Relaxed structures from a DFT study of the aqueous equilibrium C2H6O2 ⇌ C2H5O2⁻ + H⁺; ligand, in any protonation state: ethylene glycol

They can include metastable forms and fragments. Learned potentials proposed many of the starting structures.

A dissolved species (2 C, 6 H and 2 O atoms, singlet), relaxed in B3LYP-D4 in a continuum of water:
10
pbc="F F F"
O -0.869 -1.485 -0.251
C -0.535 -0.355 0.553
C 0.769 0.304 0.138
O 0.718 0.834 -1.188
H -1.353 0.389 0.528
H -0.44 -0.718 1.588
H 1.019 1.094 0.868
H 1.584 -0.437 0.141
H -0.97 -1.19 -1.17
H 0.079 1.563 -1.209

A dissolved species (2 C, 6 H and 2 O atoms, singlet), relaxed in B3LYP-D4 in a continuum of water:
10
pbc="F F F"
O -0.449 -1.549 0.354
C -0.64 -0.148 0.564
C 0.519 0.694 0.057
O 0.654 0.663 -1.366
H -1.582 0.183 0.092
H -0.732 -0.001 1.652
H 0.339 1.744 0.334
H 1.459 0.368 0.536
H -0.543 -1.743 -0.591
H 0.975 -0.211 -1.633

A dissolved species (2 C, 6 H and 2 O atoms, singlet), relaxed in B3LYP-D4 in a continuum of water:
10
pbc="F F F"
O 1.65 -0.032 0.644
C 0.432 -0.73 0.381
C -0.72 0.193 0.039
O -0.451 0.827 -1.213
H 0.182 -1.286 1.296
H 0.577 -1.461 -0.435
H -1.647 -0.406 -0.017
H -0.843 0.95 0.833
H -1.107 1.524 -1.362
H 1.927 0.423 -0.166

A dissolved species with 12 outer waters (2 C, 30 H and 14 O atoms, singlet), relaxed in B3LYP-D4 in a continuum of water:
46
pbc="F F F"
O 0.274 -0.636 1.604
C 1.012 0.089 2.59
C 2.344 0.617 2.08
O 2.231 1.526 0.988
H 0.392 0.917 2.971
H 1.214 -0.595 3.43
H 2.863 1.098 2.93
H 2.972 -0.217 1.732
H -0.291 -0.007 1.075
H 1.51 2.19 1.148
O -3.864 0.404 0.74
H -3.831 -0.588 0.829
H -4.483 0.573 0.014
O 2.169 0.309 -1.412
H 2.187 0.802 -0.548
H 2.034 -0.626 -1.137
O 4.6 0.65 -2.667
H 3.72 0.513 -2.238
H 4.445 0.475 -3.606
O -0.359 0.671 -2.315
H -0.437 1.298 -3.05
H 0.606 0.638 -2.075
O -1.383 -2.57 2.57
H -0.757 -1.883 2.229
H -0.933 -3.416 2.421
O 0.128 3.232 1.185
H 0.241 3.846 0.426
H -0.487 2.533 0.859
O -3.05 -3.082 -1.556
H -3.002 -4.043 -1.67
H -2.152 -2.746 -1.814
O -0.62 -2.121 -2.284
H -0.636 -1.147 -2.414
H 0.073 -2.249 -1.598
O -3.653 -2.279 1.008
H -2.844 -2.423 1.554
H -3.418 -2.608 0.106
O -1.274 1.062 0.246
H -1.069 0.967 -0.713
H -2.235 0.849 0.363
O 1.389 -2.14 -0.353
H 1.041 -1.669 0.448
H 1.936 -2.869 -0.026
O 0.561 4.953 -0.977
H -0.253 5.201 -1.444
H 1.094 4.499 -1.65

A dissolved species with 12 outer waters (2 C, 30 H and 14 O atoms, singlet), relaxed in B3LYP-D4 in a continuum of water:
46
pbc="F F F"
O 0.075 0.165 2.108
C -0.369 1.404 2.668
C -0.311 2.56 1.687
O -1.318 2.421 0.682
H -1.397 1.293 3.056
H 0.295 1.625 3.517
H -0.464 3.499 2.249
H 0.688 2.601 1.22
H -0.483 -0.057 1.322
H -1.061 2.961 -0.113
O -0.563 3.708 -1.559
H 0.417 3.759 -1.451
H -0.707 2.974 -2.202
O 2.66 1.02 -1.191
H 2.721 0.633 -0.273
H 3.507 0.813 -1.615
O 0.219 -2.623 2.462
H -0.647 -3.009 2.183
H 0.063 -1.664 2.577
O -3.582 -1.779 0.466
H -2.863 -1.167 0.171
H -4.086 -1.985 -0.335
O 2.652 -0.164 1.228
H 1.743 0.018 1.576
H 2.589 -1.082 0.908
O -2.015 -3.867 1.412
H -1.525 -4.193 0.623
H -2.613 -3.164 1.063
O 1.371 -2.611 -0.042
H 0.985 -1.872 -0.548
H 0.956 -2.571 0.856
O -1.02 1.533 -3.224
H -0.467 0.807 -2.854
H -0.7 1.656 -4.13
O -1.478 -0.168 -0.123
H -1.525 0.814 -0.008
H -0.827 -0.33 -0.838
O -0.384 -4.662 -0.733
H -0.765 -4.47 -1.603
H 0.291 -3.956 -0.589
O 2.163 3.728 -1.113
H 2.395 2.768 -1.151
H 2.695 4.144 -1.808
O 0.539 -0.467 -2.017
H 1.36 0.047 -1.801
H 0.785 -1.093 -2.715

A dissolved species with 12 outer waters (2 C, 30 H and 14 O atoms, singlet), relaxed in B3LYP-D4 in a continuum of water:
46
pbc="F F F"
O 0.388 -1.501 1.619
C -0.074 -0.719 2.722
C 0.785 0.51 2.975
O 0.823 1.415 1.879
H -1.123 -0.424 2.546
H -0.047 -1.356 3.62
H 0.409 1.013 3.885
H 1.825 0.202 3.167
H 0.008 -1.145 0.77
H -0.082 1.775 1.679
O -0.282 2.243 -2.944
H -0.501 2.151 -3.884
H 0.365 1.524 -2.759
O -1.599 2.457 1.29
H -1.505 3.431 1.196
H -1.865 2.133 0.397
O 2.873 0.986 0.146
H 3.087 0.054 0.365
H 2.118 1.195 0.75
O 1.499 0.291 -2.112
H 1.806 -0.638 -2.239
H 2.027 0.621 -1.34
O 2.24 -2.393 -1.974
H 1.361 -2.82 -1.883
H 2.545 -2.272 -1.048
O -0.206 -4.125 1.159
H 0.575 -4.655 1.38
H 0.017 -3.204 1.446
O -1.281 5.23 1.098
H -0.569 5.458 0.479
H -2.065 5.672 0.736
O -2.258 1.397 -1.194
H -1.636 1.789 -1.855
H -1.85 0.516 -1.015
O -0.662 -0.775 -0.738
H -0.71 -1.686 -1.108
H 0.081 -0.347 -1.231
O 2.937 -1.775 0.684
H 3.518 -2.288 1.264
H 2.066 -1.717 1.151
O -4.814 1.188 -2.198
H -3.884 1.238 -1.866
H -4.771 0.591 -2.959
O -0.349 -3.419 -1.477
H -0.893 -4.017 -2.012
H -0.326 -3.805 -0.564

A dissolved species (2 C, 5 H and 2 O atoms, charge -1, singlet), relaxed in B3LYP-D4 in a continuum of water:
9
pbc="F F F"
O -0.521 1.183 -1.126
C -0.272 0.81 0.187
C 0.455 -0.541 0.236
O -0.219 -1.452 -0.64
H 0.355 1.541 0.753
H -1.215 0.704 0.783
H 0.463 -0.973 1.251
H 1.504 -0.416 -0.098
H -0.55 -0.854 -1.345

A dissolved species with 12 outer waters (2 C, 29 H and 14 O atoms, charge -1, singlet), relaxed in B3LYP-D4 in a continuum of water:
45
pbc="F F F"
O 0.197 2.331 0.02
C 0.668 2.241 1.347
C 1.2 0.86 1.716
O 0.195 -0.162 1.652
H 1.496 2.959 1.522
H -0.135 2.507 2.064
H 1.572 0.876 2.752
H 2.04 0.585 1.055
H -0.061 -0.278 0.706
O 0.288 4.829 -0.827
H 0.262 3.872 -0.514
H 0.941 4.835 -1.542
O 1.293 -3.983 0.207
H 0.584 -3.612 0.788
H 0.982 -3.853 -0.717
O 2.308 2.012 -1.667
H 2.293 1.062 -1.884
H 1.536 2.131 -1.047
O 0.666 -3.412 -2.47
H 1.145 -2.548 -2.478
H 1.152 -3.977 -3.09
O -0.501 -2.851 1.976
H -0.092 -1.963 2.043
H -1.388 -2.654 1.595
O -2.389 2.455 0.153
H -1.37 2.478 0.081
H -2.687 3.373 0.213
O -0.416 -0.001 -1.015
H -1.363 0.007 -1.272
H -0.211 0.937 -0.705
O 1.869 -0.927 -2.11
H 2.371 -1.228 -1.316
H 1.001 -0.612 -1.753
O -2.479 0.466 2.109
H -2.574 1.213 1.476
H -1.509 0.297 2.11
O 3.133 -1.965 0.147
H 4.005 -2.344 -0.037
H 2.524 -2.745 0.226
O -3.127 0.497 -1.597
H -3.784 -0.059 -1.152
H -2.99 1.263 -0.987
O -2.959 -1.979 0.932
H -2.868 -1.065 1.305
H -2.818 -1.869 -0.02

A dissolved species with 12 outer waters (2 C, 29 H and 14 O atoms, charge -1, singlet), relaxed in B3LYP-D4 in a continuum of water:
45
pbc="F F F"
O 0.72 1.774 0.327
C 1.402 1.37 1.485
C 2.277 0.136 1.302
O 1.519 -1.055 1.053
H 2.072 2.175 1.857
H 0.686 1.161 2.309
H 2.858 -0.023 2.226
H 2.988 0.291 0.474
H 1.573 -1.304 0.095
O 0.059 4.264 0.534
H 0.149 4.669 -0.341
H 0.353 3.29 0.417
O -1.232 -1.242 1.176
H -1.589 -0.348 0.949
H -0.253 -1.109 1.192
O -1.795 1.263 0.288
H -2.214 2.056 0.684
H -0.788 1.461 0.334
O -2.493 -1.189 -3.202
H -2.199 -0.27 -2.957
H -3.456 -1.184 -3.093
O -1.588 1.255 -2.46
H -0.604 1.198 -2.475
H -1.788 1.296 -1.492
O -2.547 3.829 1.219
H -1.61 4.071 0.996
H -2.613 3.938 2.18
O 1.46 -1.663 -1.582
H 1.37 -0.717 -1.866
H 0.535 -2.023 -1.558
O 1.154 0.988 -2.056
H 1.078 1.312 -1.079
H 1.855 1.513 -2.469
O 3.171 -3.094 -3.179
H 2.529 -2.58 -2.629
H 2.686 -3.304 -3.99
O -1.092 -2.598 -1.279
H -1.252 -2.144 -0.419
H -1.652 -2.122 -1.937
O 1.342 -2.823 3.201
H 0.39 -2.742 3.424
H 1.448 -2.241 2.416
O -1.447 -2.388 3.636
H -1.49 -1.953 2.746
H -1.97 -3.199 3.544

A dissolved species with 12 outer waters (2 C, 29 H and 14 O atoms, charge -1, singlet), relaxed in B3LYP-D4 in a continuum of water:
45
pbc="F F F"
O 0.363 -0.009 0.58
C 0.923 -0.881 1.536
C 1.891 -1.897 0.937
O 1.266 -2.818 0.034
H 1.487 -0.315 2.306
H 0.125 -1.434 2.073
H 2.332 -2.499 1.746
H 2.712 -1.372 0.417
H 0.976 -2.322 -0.761
O 4.452 0.973 1.308
H 3.672 1.249 0.764
H 4.928 1.797 1.49
O 1.111 4.051 0.464
H 1.684 4.492 1.109
H 1.609 3.236 0.191
O 2.254 1.678 -0.167
H 1.526 1.036 0.117
H 2.393 1.485 -1.122
O -2.209 -0.653 -2.391
H -2.275 -0.764 -1.402
H -2.781 -1.334 -2.775
O -3.213 1.914 0.523
H -3.139 2.045 -0.449
H -2.324 2.148 0.89
O -0.721 2.209 1.621
H -0.15 2.933 1.286
H -0.3 1.374 1.26
O -2.727 -2.717 1.973
H -2.572 -1.945 1.367
H -3.606 -3.05 1.736
O -0.684 -4.461 1.125
H -1.409 -3.87 1.428
H -0.013 -3.854 0.736
O 2.375 0.893 -2.856
H 1.711 0.196 -2.615
H 3.182 0.406 -3.081
O 0.564 -0.88 -1.891
H 0.463 -0.489 -0.964
H -0.347 -0.886 -2.251
O -2.965 2.017 -2.287
H -2.757 1.065 -2.437
H -3.811 2.163 -2.736
O -2.159 -0.67 0.298
H -1.184 -0.415 0.413
H -2.648 0.17 0.46
